Relaxed structures from a DFT study of interstitial H in a stack of amorphous Al2O3 between W(110) electrodes

They can include metastable forms and reference structures, such as a clean host or a free molecule. Learned potentials proposed many of the starting structures, and made any amorphous part.

A periodic cell (Al66HO99W80), relaxed in r2SCAN:
246
Lattice="10.3903 0 0 -0.9665 10.9352 0 0.3801 0.9624 27.1778" pbc="T T T"
W 9.976 0.791 0.016
W 7.016 4.413 -0.002
W 2.1 0.192 0.059
W 1.891 2.963 0.058
W 6.843 7.097 0.091
W 1.348 8.496 0.092
W 9.191 9.011 0.075
W 6.453 9.845 0.099
W 4.365 4.999 0.161
W 0.722 1.948 2.212
W 8.457 2.626 2.164
W 5.809 3.315 2.246
W 3.117 3.972 2.244
W 0.453 4.712 2.177
W 8.222 5.352 2.168
W 2.89 6.758 2.227
W 0.23 7.401 2.208
W 7.977 8.087 2.249
W 2.65 9.466 2.224
W 7.72 10.835 2.219
W 6.022 0.592 2.255
W 3.395 1.248 2.255
W 5.557 6.067 2.273
W 5.288 8.792 2.267
W -0.02 10.158 2.279
W 9.652 3.66 4.446
W 7.006 4.326 4.439
W 1.675 5.708 4.446
W 2.165 0.236 4.478
W 9.885 0.936 4.481
W 7.247 1.59 4.456
W 4.581 2.286 4.474
W 1.917 2.969 4.464
W 4.326 5.033 4.463
W 9.399 6.396 4.462
W 6.751 7.073 4.472
W 4.082 7.77 4.474
W 1.432 8.436 4.48
W 9.161 9.13 4.488
W 6.509 9.806 4.494
W 3.849 10.495 4.498
W 6.054 0.568 6.748
W 3.373 1.261 6.733
W 0.744 1.926 6.729
W 8.459 2.627 6.706
W 5.794 3.308 6.656
W 3.135 3.982 6.685
W 0.478 4.671 6.677
W 8.196 5.402 6.663
W 5.546 6.035 6.669
W 2.88 6.715 6.708
W 0.213 7.422 6.715
W 7.962 8.131 6.734
W 5.32 8.771 6.745
W 2.636 9.455 6.732
W -0.013 10.159 6.73
W 7.734 10.826 6.754
W 9.602 3.709 8.788
W 9.926 0.837 8.915
W 7.21 1.661 8.902
W 4.572 2.181 8.948
W 1.955 3.026 8.938
W 6.995 4.266 8.889
W 4.358 4.897 8.891
W 1.738 5.647 8.894
W 9.402 6.388 8.863
W 6.754 7.065 8.937
W 4.083 7.574 8.904
W 1.377 8.501 8.895
W 3.877 10.416 8.93
W 9.207 9.078 9.044
W 6.52 9.736 9.047
W 1.301 11.071 9.032
H 0.17 5.4 9.991
O 0.221 2.505 10.117
O 2.351 7.324 10.261
O 8.289 0.525 10.35
O 2.933 1.838 10.35
O 5.053 9.95 10.517
Al 5.68 3.455 11.104
Al 5.34 6.316 11.093
Al 8.105 4.948 11.162
Al 7.803 7.692 11.258
O 8.561 9.281 11.266
Al 6.108 0.474 11.608
Al 2 10.174 11.64
Al 0.12 2.759 11.843
Al 2.336 7.099 11.985
O 6.385 4.994 12.122
O 8.776 6.453 12.126
Al 8.042 10.764 12.103
Al 3.038 1.905 12.214
O 6.329 2.171 12.205
O 9.418 4.076 12.177
O 1.747 3.206 12.341
O 3.811 6.114 12.28
O 4.207 3.362 12.364
O 3.471 11.164 12.406
O 1.959 0.463 12.464
O 9.902 1.297 12.512
O 6.245 7.49 12.556
O 1.33 5.848 12.656
O 1.711 8.637 12.679
O 6.362 10.492 12.661
Al 2.8 4.6 12.849
Al 10.025 5.545 12.971
Al 5.943 9.009 13.484
Al 5.36 2.637 13.703
Al 6.133 5.862 13.672
Al 0.741 0.562 13.767
O 8.867 10.263 13.857
O 4.3 9.303 14.117
O 3.68 1.753 14.267
Al 0.912 8.602 14.342
Al 3.742 11.078 14.415
O 6.113 1.239 14.597
O 0.86 2.198 14.616
O 5.623 4.195 14.59
O 2.897 4.371 14.614
O 9.964 5.116 14.681
O 4.9 6.651 14.784
O 8.19 3.104 14.913
O 7.453 6.005 14.906
O 9.741 7.863 14.937
O 6.924 8.627 14.909
O 0.897 10.292 14.875
Al 9.922 3.352 15.064
Al 8.557 9.231 15.229
O 2.128 7.728 15.274
Al 3.855 8.008 15.276
Al 2.571 2.678 15.397
Al 7.467 1.579 15.751
Al 7.056 4.289 15.815
Al 9.127 6.327 15.812
Al 4.16 4.977 15.851
Al 6.302 7.255 16
O 3.377 10.594 16.204
O 9.222 1.303 16.398
Al 1.609 10.532 16.536
O 2.025 1.283 16.711
O 3.575 3.438 16.744
O 0.335 3.463 16.706
O 4.922 8.364 16.673
O 6.193 10.987 16.738
O 6.595 2.806 16.758
O 5.85 5.475 16.783
O 3.26 6.167 16.928
O 8.768 9.691 16.923
O 8.35 4.947 17.061
Al 1.708 7.205 17.055
O 7.724 7.314 17.149
Al 0.374 1.741 17.151
O 0.153 6.236 17.156
Al 4.812 10.051 17.225
O 1.292 9 17.342
Al 9.944 4.631 17.74
Al 7.744 11.076 17.752
Al 6.943 5.811 18.209
Al 8.489 8.531 18.312
Al 6.433 2.581 18.442
Al 3.395 3.116 18.451
O 10.347 0.89 18.663
Al 3.766 6.371 18.68
O 2.33 7.388 18.831
O 7.777 1.504 18.891
O 4.767 2.03 18.896
O 5.487 6.764 19.024
O 7.375 9.762 18.992
O 4.674 10.263 18.989
O 6.647 4.237 19.148
O 1.821 10.76 19.132
O 9.78 3.749 19.223
Al 1.414 8.906 19.203
O 1.912 2.598 19.287
O 3.532 4.694 19.276
O -0.346 8.346 19.316
O 7.964 6.977 19.607
Al 1.401 0.913 19.73
Al 3.554 11.387 19.778
Al 8.899 2.175 20.143
Al 6.282 10.478 20.247
Al 0.755 3.769 20.445
Al 9.581 7.069 20.448
Al 6.333 7.303 20.457
Al 6.515 4.155 20.91
O 0.122 5.568 20.903
O 6.046 0.749 21.092
O 10.392 2.335 21.142
Al 3.579 4.73 21.074
O 1.836 8.819 21.052
O 3.705 6.444 21.227
O 6.1 8.876 21.222
O 0.112 10.97 21.249
O 7.653 11.502 21.184
O 3.627 0.78 21.313
O 7.688 2.951 21.284
O 4.897 3.577 21.419
O 6.597 5.843 21.478
O 2.145 3.878 21.613
Al 1.632 10.373 21.915
Al 2.74 7.622 22.057
Al 4.752 1.891 22.16
O 9.49 7.52 22.156
Al 10.281 0.915 22.335
Al 7.407 1.37 22.368
Al -0.05 5.927 22.694
O 3.861 8.82 22.799
Al 7.177 6.079 23.124
Al 5.746 9.054 23.063
O 8.663 5.151 23.206
O 1.563 6.724 23.156
O 6.081 2.11 23.337
Al 2.079 3.239 23.299
O 7.196 7.852 23.448
O 6.382 10.693 23.407
O 1.169 1.68 23.473
O 8.924 1.9 23.465
Al 8.91 8.523 23.543
O 9.024 10.31 23.466
O 3.589 2.07 23.63
O 1.84 10.257 23.667
O 0.519 4.385 23.752
O 3.074 4.577 24.034
Al 9.213 3.645 24.073
O 5.762 5.705 24.068
Al 3.419 9.516 24.434
Al 7.743 11.072 24.502
Al 1.347 11.752 24.584
Al 1.804 5.683 24.663
Al 5.073 1.966 24.82
O 5.112 8.664 24.796
O 9.66 7.614 24.856
O 4.009 11.107 25.049
Al 4.55 4.71 25.057
Al 5.766 7.085 25.282
O 8.49 4.027 25.7
O 2.794 8.53 25.829
O 7.856 9.729 25.823
O 8.612 1.3 25.911
W 9.869 7.303 26.708
W 7.599 2.627 27.137
W 10.063 4.575 27.148
W 2.065 6.624 27.097
W 4.233 11.397 27.143
W 5.023 3.189 27.167
W 4.497 8.69 27.174

A periodic cell (Al66HO99W80), relaxed in r2SCAN:
246
Lattice="10.3903 0 0 -0.9665 10.9352 0 0.3801 0.9624 27.1778" pbc="T T T"
W 9.972 0.794 0.018
W 7.01 4.414 -0.001
W 2.095 0.195 0.06
W 1.886 2.965 0.059
W 6.839 7.097 0.094
W 1.343 8.498 0.094
W 9.188 9.015 0.076
W 6.446 9.846 0.1
W 4.361 5.002 0.16
W 0.716 1.95 2.211
W 8.45 2.627 2.165
W 5.802 3.316 2.249
W 3.112 3.973 2.244
W 0.446 4.712 2.181
W 8.216 5.353 2.17
W 2.885 6.758 2.23
W 0.225 7.403 2.21
W 7.971 8.088 2.249
W 2.644 9.466 2.225
W 7.714 10.836 2.22
W 6.015 0.593 2.256
W 3.389 1.251 2.258
W 5.55 6.068 2.274
W 5.281 8.792 2.267
W -0.026 10.158 2.28
W 9.646 3.658 4.448
W 6.999 4.33 4.441
W 1.671 5.709 4.447
W 2.16 0.237 4.479
W 9.88 0.936 4.478
W 7.243 1.593 4.461
W 4.576 2.287 4.477
W 1.91 2.972 4.467
W 4.319 5.036 4.471
W 9.393 6.398 4.462
W 6.746 7.074 4.471
W 4.077 7.771 4.479
W 1.427 8.437 4.483
W 9.156 9.131 4.489
W 6.503 9.807 4.492
W 3.845 10.496 4.497
W 6.05 0.569 6.744
W 3.368 1.263 6.728
W 0.736 1.927 6.731
W 8.452 2.629 6.708
W 5.789 3.314 6.661
W 3.128 3.978 6.69
W 0.47 4.679 6.679
W 8.193 5.4 6.664
W 5.539 6.038 6.672
W 2.866 6.713 6.724
W 0.209 7.42 6.716
W 7.958 8.135 6.734
W 5.314 8.771 6.739
W 2.629 9.456 6.734
W -0.017 10.158 6.734
W 7.73 10.827 6.751
W 9.615 3.741 8.798
W 9.916 0.834 8.915
W 7.204 1.661 8.899
W 4.571 2.169 8.94
W 1.933 2.995 8.928
W 6.996 4.274 8.898
W 4.37 4.911 8.907
W 1.699 5.661 8.899
W 9.397 6.38 8.853
W 6.748 7.067 8.935
W 4.105 7.608 8.908
W 1.376 8.485 8.909
W 3.881 10.428 8.914
W 9.204 9.08 9.041
W 1.308 11.072 9.035
W 6.514 9.737 9.052
H 2.746 4.582 10.03
O 0.204 2.491 10.117
O 8.282 0.515 10.346
O 2.391 7.343 10.265
O 2.931 1.825 10.353
O 5.034 9.935 10.518
Al 5.685 3.455 11.1
Al 5.357 6.292 11.091
Al 8.139 4.926 11.16
Al 7.804 7.684 11.257
O 8.553 9.277 11.265
Al 6.1 0.467 11.602
Al 1.978 10.168 11.636
Al 0.128 2.754 11.841
Al 2.352 7.099 11.989
O 6.407 4.987 12.126
O 8.8 6.447 12.101
Al 8.036 10.762 12.101
Al 3.047 1.889 12.223
O 6.328 2.163 12.199
O 9.427 4.062 12.203
O 1.757 3.198 12.337
O 3.825 6.113 12.286
O 4.212 3.36 12.364
O 3.458 11.17 12.396
O 1.952 0.456 12.47
O 9.9 1.292 12.508
O 1.344 5.839 12.641
O 6.257 7.484 12.561
O 1.709 8.632 12.681
O 6.356 10.489 12.655
Al 2.809 4.593 12.854
Al 10.04 5.543 12.963
Al 5.945 9.005 13.482
Al 5.368 2.638 13.698
Al 6.135 5.861 13.671
Al 0.731 0.561 13.769
O 8.859 10.263 13.861
O 4.299 9.304 14.111
O 3.68 1.75 14.265
Al 0.909 8.602 14.345
Al 3.743 11.078 14.417
O 6.114 1.238 14.595
O 0.857 2.198 14.614
O 5.624 4.196 14.589
O 2.898 4.368 14.617
O 9.972 5.124 14.676
O 4.902 6.653 14.784
O 8.19 3.106 14.914
O 7.454 6.006 14.907
O 9.738 7.864 14.938
O 6.92 8.629 14.912
O 0.89 10.29 14.879
Al 9.922 3.359 15.053
Al 8.553 9.232 15.233
O 2.127 7.726 15.273
Al 3.855 8.011 15.273
Al 2.571 2.674 15.399
Al 7.467 1.578 15.752
Al 7.056 4.289 15.816
Al 9.128 6.326 15.807
Al 4.16 4.975 15.855
Al 6.298 7.255 16.001
O 3.373 10.593 16.202
O 9.218 1.296 16.397
Al 1.605 10.531 16.536
O 2.021 1.283 16.709
O 3.574 3.436 16.746
O 0.329 3.463 16.701
O 4.916 8.365 16.673
O 6.187 10.987 16.74
O 6.594 2.806 16.758
O 5.847 5.473 16.783
O 3.257 6.163 16.93
O 8.764 9.688 16.928
Al 0.368 1.741 17.147
O 8.349 4.949 17.059
Al 1.707 7.204 17.056
O 0.152 6.237 17.155
O 7.711 7.315 17.157
Al 4.808 10.05 17.228
O 1.291 8.999 17.342
Al 9.942 4.631 17.738
Al 7.74 11.075 17.755
Al 6.939 5.814 18.209
Al 8.482 8.529 18.318
Al 6.432 2.582 18.442
Al 3.394 3.117 18.455
O 10.345 0.893 18.663
Al 3.763 6.37 18.681
O 2.328 7.389 18.832
O 7.776 1.507 18.891
O 4.766 2.03 18.898
O 5.483 6.765 19.026
O 7.371 9.764 18.996
O 4.67 10.261 18.991
O 6.646 4.239 19.148
O 1.819 10.761 19.132
O 9.78 3.753 19.222
Al 1.412 8.906 19.204
O 1.912 2.598 19.29
O 3.53 4.695 19.279
O -0.348 8.346 19.318
O 7.961 6.983 19.612
Al 1.4 0.913 19.727
Al 3.553 11.387 19.779
Al 8.897 2.176 20.145
Al 6.278 10.478 20.252
Al 0.751 3.772 20.448
Al 9.577 7.072 20.453
Al 6.328 7.303 20.461
Al 6.512 4.156 20.91
O 0.119 5.571 20.907
O 6.045 0.748 21.093
O 10.386 2.34 21.145
Al 3.577 4.732 21.077
O 1.834 8.82 21.053
O 3.704 6.446 21.231
O 6.096 8.876 21.226
O 0.11 10.974 21.249
O 7.651 11.504 21.186
O 3.626 0.78 21.314
O 7.684 2.952 21.284
O 4.894 3.578 21.42
O 6.595 5.843 21.48
O 2.142 3.881 21.615
Al 1.628 10.375 21.915
Al 2.737 7.623 22.06
Al 4.747 1.893 22.163
O 9.485 7.522 22.161
Al 10.277 0.918 22.335
Al 7.403 1.372 22.369
Al -0.052 5.929 22.698
O 3.858 8.822 22.803
Al 7.174 6.08 23.126
Al 5.741 9.057 23.067
O 8.661 5.152 23.209
O 1.559 6.726 23.158
O 6.077 2.111 23.339
Al 2.077 3.241 23.301
O 6.379 10.694 23.409
O 1.165 1.682 23.475
O 8.92 1.902 23.467
O 7.191 7.853 23.455
Al 8.905 8.526 23.547
O 9.021 10.313 23.468
O 3.585 2.072 23.63
O 1.835 10.258 23.668
O 0.517 4.386 23.755
O 3.072 4.58 24.034
Al 9.21 3.646 24.075
O 5.76 5.704 24.069
Al 3.412 9.518 24.436
Al 7.74 11.076 24.503
Al 1.341 11.752 24.586
Al 1.802 5.684 24.666
Al 5.068 1.967 24.822
O 5.107 8.666 24.802
O 9.657 7.619 24.861
O 4.002 11.108 25.05
Al 4.547 4.711 25.059
Al 5.765 7.086 25.282
O 8.486 4.028 25.702
O 2.788 8.529 25.83
O 7.852 9.733 25.825
O 8.605 1.301 25.914
W 9.865 7.304 26.712
W 7.593 2.63 27.139
W 10.06 4.579 27.149
W 2.061 6.629 27.1
W 4.228 11.399 27.146
W 5.018 3.19 27.168
W 4.493 8.689 27.173

A periodic cell (Al66HO99W80), relaxed in r2SCAN:
246
Lattice="10.3903 0 0 -0.9665 10.9352 0 0.3801 0.9624 27.1778" pbc="T T T"
W 9.989 0.803 0.026
W 7.03 4.423 0.003
W 4.129 7.737 -0.001
W 2.112 0.205 0.067
W 1.902 2.972 0.062
W 6.856 7.103 0.1
W 1.357 8.507 0.104
W 9.202 9.02 0.088
W 6.463 9.857 0.108
W 4.373 5.015 0.166
W 0.732 1.961 2.214
W 8.471 2.638 2.173
W 3.128 3.985 2.249
W 0.463 4.726 2.184
W 8.232 5.367 2.177
W 2.903 6.771 2.237
W 0.242 7.414 2.223
W 2.662 9.476 2.233
W 7.733 10.845 2.23
W 6.036 0.604 2.26
W 3.407 1.26 2.265
W 5.819 3.327 2.251
W 5.571 6.077 2.279
W 7.988 8.099 2.262
W 5.299 8.803 2.273
W -0.009 10.167 2.289
W 2.177 0.252 4.484
W 9.903 0.944 4.49
W 7.256 1.606 4.465
W 4.596 2.298 4.475
W 1.925 2.99 4.47
W 9.663 3.671 4.451
W 7.022 4.344 4.45
W 4.337 5.051 4.473
W 1.686 5.726 4.456
W 9.416 6.414 4.482
W 6.765 7.089 4.482
W 4.099 7.783 4.483
W 1.443 8.455 4.496
W 9.179 9.145 4.504
W 6.524 9.817 4.504
W 3.864 10.504 4.506
W 3.386 1.281 6.726
W 0.75 1.943 6.73
W 8.471 2.647 6.715
W 5.803 3.327 6.664
W 3.152 3.992 6.679
W 0.479 4.707 6.683
W 8.2 5.415 6.676
W 5.554 6.051 6.683
W 2.878 6.754 6.73
W 5.331 8.789 6.749
W 2.652 9.485 6.732
W 6.072 0.59 6.75
W 0.226 7.441 6.752
W 7.981 8.136 6.754
W 0.018 10.156 6.771
W 7.749 10.842 6.753
W 9.615 3.75 8.796
W 1.73 5.638 8.837
W 9.923 0.87 8.933
W 7.215 1.698 8.915
W 4.583 2.193 8.926
W 1.927 2.997 8.924
W 7.003 4.301 8.893
W 4.34 4.984 8.9
W 9.473 6.439 8.948
W 4.097 7.678 8.927
W 3.864 10.449 8.922
W 6.802 7.081 8.957
W 9.171 9.181 9.023
W 6.554 9.76 9.032
W 1.315 11.088 9.022
W 1.541 8.462 9.079
H 2.698 4.562 10.028
O 0.201 2.506 10.124
O 2.942 1.827 10.331
O 0.812 6.857 10.306
O 8.289 0.558 10.363
O 5.069 9.98 10.472
Al 5.663 3.49 11.108
Al 5.279 6.418 11.126
Al 8.111 4.968 11.175
Al 7.813 7.718 11.286
O 8.591 9.297 11.292
Al 6.109 0.48 11.604
Al 2.14 7.085 11.617
Al 1.986 10.084 11.636
Al 0.121 2.771 11.851
O 6.364 5.018 12.106
O 3.705 6.135 12.125
Al 8.043 10.773 12.121
Al 3.037 1.888 12.206
O 6.324 2.18 12.187
O 9.416 4.087 12.178
O 8.762 6.464 12.153
O 1.753 3.205 12.325
O 4.202 3.369 12.347
O 3.468 11.147 12.374
O 0.998 11.369 12.436
O 9.911 1.301 12.511
O 6.221 7.497 12.553
O 1.618 8.575 12.633
O 6.354 10.487 12.649
O 1.332 5.851 12.677
Al 2.766 4.653 12.839
Al 10.037 5.556 12.977
Al 5.927 9.014 13.485
Al 5.35 2.637 13.686
Al 6.147 5.848 13.675
Al 0.753 0.544 13.751
O 8.845 10.279 13.87
O 4.286 9.303 14.106
O 3.67 1.742 14.241
Al 0.904 8.552 14.298
Al 3.732 11.072 14.4
O 6.104 1.234 14.58
O 0.86 2.189 14.605
O 5.629 4.185 14.581
O 2.904 4.363 14.6
O 9.955 5.105 14.684
O 4.886 6.633 14.755
O 0.892 10.256 14.842
O 8.185 3.093 14.911
O 7.449 6 14.909
O 9.724 7.849 14.932
O 6.914 8.621 14.902
Al 9.918 3.341 15.057
Al 3.835 7.991 15.237
Al 8.552 9.224 15.227
O 2.112 7.723 15.282
Al 2.566 2.671 15.379
Al 7.456 1.567 15.744
Al 7.051 4.277 15.814
Al 4.148 4.967 15.841
Al 9.122 6.318 15.808
Al 6.286 7.251 15.995
O 3.364 10.594 16.189
O 9.209 1.29 16.397
Al 1.594 10.508 16.496
O 4.896 8.351 16.648
O 2.011 1.257 16.694
O 0.325 3.448 16.703
O 3.564 3.423 16.735
O 6.177 10.974 16.731
O 6.587 2.795 16.755
O 5.836 5.468 16.775
O 3.245 6.148 16.921
O 8.758 9.681 16.923
Al 1.7 7.205 17.05
Al 0.365 1.723 17.142
O 8.34 4.941 17.061
O 0.144 6.23 17.157
O 7.7 7.309 17.153
Al 4.792 10.039 17.213
O 1.283 9.001 17.347
Al 9.938 4.622 17.735
Al 7.73 11.065 17.747
Al 6.933 5.808 18.201
Al 8.48 8.522 18.314
Al 6.426 2.573 18.44
Al 3.389 3.111 18.447
O 10.339 0.89 18.666
Al 3.761 6.364 18.66
O 2.332 7.387 18.826
O 7.768 1.495 18.891
O 4.761 2.026 18.898
O 5.479 6.76 19.02
O 7.368 9.757 18.993
O 4.664 10.256 18.981
O 6.64 4.233 19.143
O 9.777 3.748 19.223
Al 1.412 8.904 19.203
O 1.818 10.754 19.152
O 1.911 2.593 19.289
O 3.528 4.692 19.272
O -0.35 8.343 19.319
O 7.958 6.979 19.609
Al 1.397 0.906 19.727
Al 3.546 11.38 19.775
Al 8.901 2.169 20.137
Al 6.277 10.477 20.244
Al 0.752 3.767 20.445
Al 9.574 7.068 20.449
Al 6.324 7.301 20.454
Al 6.514 4.152 20.905
O 0.118 5.568 20.906
O 10.386 2.339 21.148
Al 3.578 4.729 21.069
O 1.834 8.813 21.059
O 5.081 11.678 21.092
O 3.708 6.439 21.244
O 6.096 8.873 21.226
O 7.654 11.5 21.186
O 3.631 0.777 21.321
O 7.686 2.947 21.279
O 0.111 10.974 21.255
O 4.895 3.576 21.418
O 6.595 5.841 21.477
O 2.143 3.881 21.614
Al 1.632 10.372 21.914
Al 2.739 7.619 22.064
Al 4.751 1.892 22.16
O 9.481 7.518 22.16
Al 10.279 0.918 22.337
Al 7.406 1.369 22.364
Al -0.052 5.926 22.694
O 3.861 8.817 22.811
Al 7.173 6.079 23.121
Al 5.742 9.058 23.065
O 8.66 5.151 23.209
O 1.556 6.726 23.163
O 6.081 2.11 23.337
Al 2.078 3.244 23.301
O 6.381 10.695 23.412
O 1.167 1.686 23.48
O 8.921 1.902 23.469
O 7.191 7.852 23.462
Al 8.908 8.526 23.544
O 9.022 10.313 23.472
O 3.589 2.076 23.634
O 1.841 10.262 23.671
O 0.516 4.388 23.757
O 3.068 4.581 24.047
Al 9.211 3.647 24.073
O 5.761 5.711 24.074
Al 3.417 9.523 24.44
Al 7.742 11.08 24.506
Al 1.351 11.76 24.583
Al 1.796 5.687 24.67
Al 5.075 1.975 24.82
O 5.114 8.676 24.811
O 9.664 7.627 24.863
Al 4.548 4.723 25.062
O 4.002 11.116 25.058
Al 5.783 7.098 25.281
O 8.503 4.034 25.707
O 2.797 8.537 25.839
O 7.864 9.74 25.836
O 8.625 1.308 25.919
W 9.877 7.315 26.711
W 7.607 2.637 27.141
W 2.078 6.638 27.104
W 4.246 11.409 27.149
W 5.036 3.202 27.17
W 10.073 4.588 27.155

A periodic cell (Al66HO99W80), relaxed in r2SCAN:
246
Lattice="10.3903 0 0 -0.9665 10.9352 0 0.3801 0.9624 27.1778" pbc="T T T"
W 9.981 0.81 0.028
W 7.025 4.431 0.006
W 4.123 7.744 0.003
W 2.106 0.213 0.069
W 1.896 2.981 0.064
W 6.85 7.113 0.103
W 1.351 8.516 0.106
W 9.196 9.029 0.09
W 6.458 9.865 0.109
W 4.367 5.023 0.168
W 0.724 1.971 2.216
W 8.464 2.649 2.174
W 0.456 4.736 2.187
W 8.227 5.376 2.178
W 2.895 6.781 2.24
W 0.235 7.425 2.225
W 2.655 9.486 2.236
W 7.725 10.856 2.23
W 6.029 0.614 2.261
W 3.399 1.269 2.265
W 5.813 3.337 2.251
W 3.121 3.994 2.251
W 5.564 6.086 2.282
W 7.981 8.108 2.265
W 5.291 8.812 2.275
W -0.016 10.177 2.292
W 2.168 0.264 4.489
W 9.893 0.955 4.494
W 7.247 1.619 4.462
W 4.586 2.31 4.474
W 1.917 3.001 4.469
W 9.655 3.684 4.452
W 7.013 4.356 4.454
W 4.33 5.063 4.472
W 1.678 5.737 4.46
W 9.409 6.424 4.486
W 6.756 7.099 4.484
W 4.091 7.794 4.487
W 1.434 8.467 4.501
W 9.171 9.155 4.505
W 6.516 9.827 4.505
W 3.852 10.514 4.506
W 6.059 0.604 6.745
W 3.373 1.296 6.728
W 0.741 1.961 6.739
W 8.46 2.659 6.714
W 5.792 3.335 6.664
W 3.145 4.006 6.677
W 0.472 4.715 6.692
W 8.193 5.426 6.678
W 5.544 6.062 6.693
W 2.872 6.764 6.735
W 2.645 9.494 6.741
W 7.732 10.857 6.742
W 0.216 7.458 6.752
W 7.972 8.148 6.759
W 5.321 8.8 6.75
W 0 10.17 6.779
W 9.6 3.754 8.805
W 1.745 5.642 8.838
W 9.881 0.908 8.926
W 7.197 1.689 8.912
W 4.558 2.213 8.926
W 1.931 3.04 8.93
W 6.994 4.307 8.902
W 4.313 5.002 8.886
W 9.472 6.456 8.95
W 3.86 10.475 8.913
W 6.804 7.083 8.957
W 4.089 7.682 8.968
W 9.134 9.164 9.023
W 6.532 9.768 9.029
W 1.323 11.085 9.037
W 1.533 8.453 9.061
H -0.365 10.785 9.996
O 0.207 2.531 10.12
O 2.941 1.854 10.335
O 0.828 6.841 10.296
O 8.213 0.553 10.394
O 5.037 9.918 10.471
Al 5.676 3.477 11.113
Al 5.287 6.405 11.124
Al 8.119 4.955 11.181
Al 7.807 7.706 11.298
O 8.58 9.283 11.31
Al 6.136 0.455 11.581
Al 2.171 7.064 11.599
Al 2.03 10.089 11.641
Al 0.131 2.766 11.85
O 6.379 5 12.11
O 3.728 6.11 12.136
O 8.775 6.453 12.145
Al 8.035 10.764 12.133
Al 3.044 1.891 12.204
O 6.331 2.16 12.181
O 9.425 4.077 12.186
O 1.76 3.203 12.326
O 4.215 3.359 12.348
O 3.492 11.131 12.375
O 1.018 11.364 12.434
O 9.925 1.286 12.492
O 6.23 7.479 12.556
O 1.644 8.567 12.613
O 1.346 5.85 12.675
O 6.35 10.465 12.656
Al 2.778 4.644 12.837
Al 10.051 5.55 12.973
Al 5.929 8.994 13.49
Al 0.763 0.535 13.742
Al 5.362 2.621 13.683
Al 6.15 5.831 13.676
O 8.844 10.285 13.876
O 4.29 9.285 14.109
O 3.681 1.731 14.238
Al 0.917 8.538 14.278
Al 3.747 11.058 14.392
O 6.116 1.224 14.581
O 0.865 2.179 14.598
O 5.637 4.172 14.581
O 2.912 4.351 14.599
O 9.965 5.099 14.68
O 4.894 6.622 14.757
O 0.9 10.241 14.829
O 8.193 3.084 14.91
O 7.456 5.989 14.908
O 9.731 7.842 14.919
O 6.923 8.609 14.903
Al 9.926 3.335 15.052
Al 3.84 7.976 15.243
Al 8.56 9.217 15.224
O 2.115 7.714 15.276
Al 2.575 2.659 15.376
Al 7.465 1.557 15.745
Al 7.059 4.267 15.814
Al 4.155 4.955 15.84
Al 9.13 6.31 15.8
Al 6.293 7.241 15.995
O 3.371 10.583 16.184
O 9.215 1.28 16.397
Al 1.601 10.496 16.482
O 2.017 1.245 16.685
O 0.332 3.439 16.699
O 3.568 3.414 16.736
O 4.903 8.342 16.651
O 6.185 10.966 16.733
O 6.595 2.786 16.755
O 5.842 5.458 16.775
O 3.251 6.143 16.914
O 8.764 9.67 16.922
Al 1.702 7.199 17.045
Al 0.372 1.713 17.136
O 8.347 4.932 17.058
O 0.149 6.223 17.151
O 7.705 7.299 17.155
Al 4.797 10.031 17.211
O 1.288 8.996 17.343
Al 9.944 4.613 17.73
Al 7.739 11.057 17.747
Al 6.939 5.801 18.2
Al 8.485 8.514 18.313
Al 6.432 2.567 18.44
Al 3.395 3.106 18.448
O 10.349 0.88 18.661
Al 3.767 6.359 18.652
O 2.338 7.382 18.821
O 7.775 1.49 18.893
O 4.766 2.022 18.899
O 5.483 6.753 19.019
O 7.376 9.752 18.994
O 4.671 10.251 18.98
O 6.645 4.227 19.142
O 9.783 3.744 19.22
Al 1.418 8.897 19.2
O 1.827 10.745 19.154
O 1.916 2.585 19.291
O 3.53 4.689 19.27
O -0.344 8.337 19.316
O 7.961 6.977 19.61
Al 1.406 0.896 19.719
Al 3.554 11.374 19.777
Al 8.9 2.17 20.141
Al 6.282 10.475 20.241
Al 0.753 3.764 20.445
Al 9.577 7.066 20.45
Al 6.326 7.299 20.452
Al 6.513 4.151 20.904
O 0.118 5.565 20.907
Al 3.578 4.729 21.067
O 1.833 8.808 21.058
O 5.085 11.674 21.089
O 10.381 2.345 21.154
O 3.709 6.437 21.249
O 6.098 8.871 21.225
O 7.657 11.499 21.187
O 3.636 0.773 21.322
O 7.684 2.946 21.28
O 0.114 10.977 21.253
O 4.895 3.575 21.416
O 6.594 5.839 21.477
O 2.144 3.88 21.614
Al 1.633 10.369 21.912
Al 2.738 7.617 22.065
Al 4.749 1.893 22.16
O 9.481 7.518 22.16
Al 10.28 0.919 22.334
Al 7.405 1.367 22.363
Al -0.053 5.925 22.694
O 3.859 8.818 22.81
Al 7.171 6.08 23.121
Al 5.74 9.059 23.064
O 8.658 5.152 23.209
O 1.554 6.725 23.165
O 6.078 2.108 23.335
Al 2.075 3.246 23.301
O 6.38 10.695 23.412
O 1.164 1.687 23.481
O 8.918 1.902 23.471
O 7.189 7.852 23.463
Al 8.906 8.528 23.542
O 9.021 10.314 23.472
O 3.587 2.078 23.633
O 1.84 10.263 23.67
O 0.514 4.388 23.758
Al 9.208 3.647 24.073
O 3.064 4.581 24.05
O 5.76 5.714 24.076
Al 3.416 9.525 24.44
Al 7.741 11.085 24.505
Al 1.349 11.761 24.582
Al 1.792 5.688 24.673
Al 5.073 1.979 24.82
O 5.111 8.679 24.81
O 9.66 7.633 24.864
Al 4.545 4.726 25.063
O 3.999 11.12 25.06
Al 5.781 7.102 25.282
O 8.5 4.039 25.707
O 2.792 8.544 25.842
O 7.859 9.748 25.838
O 8.621 1.315 25.92
W 9.872 7.32 26.711
W 7.602 2.645 27.141
W 2.074 6.646 27.105
W 4.24 11.418 27.148
W 5.03 3.209 27.171
W 10.067 4.597 27.156
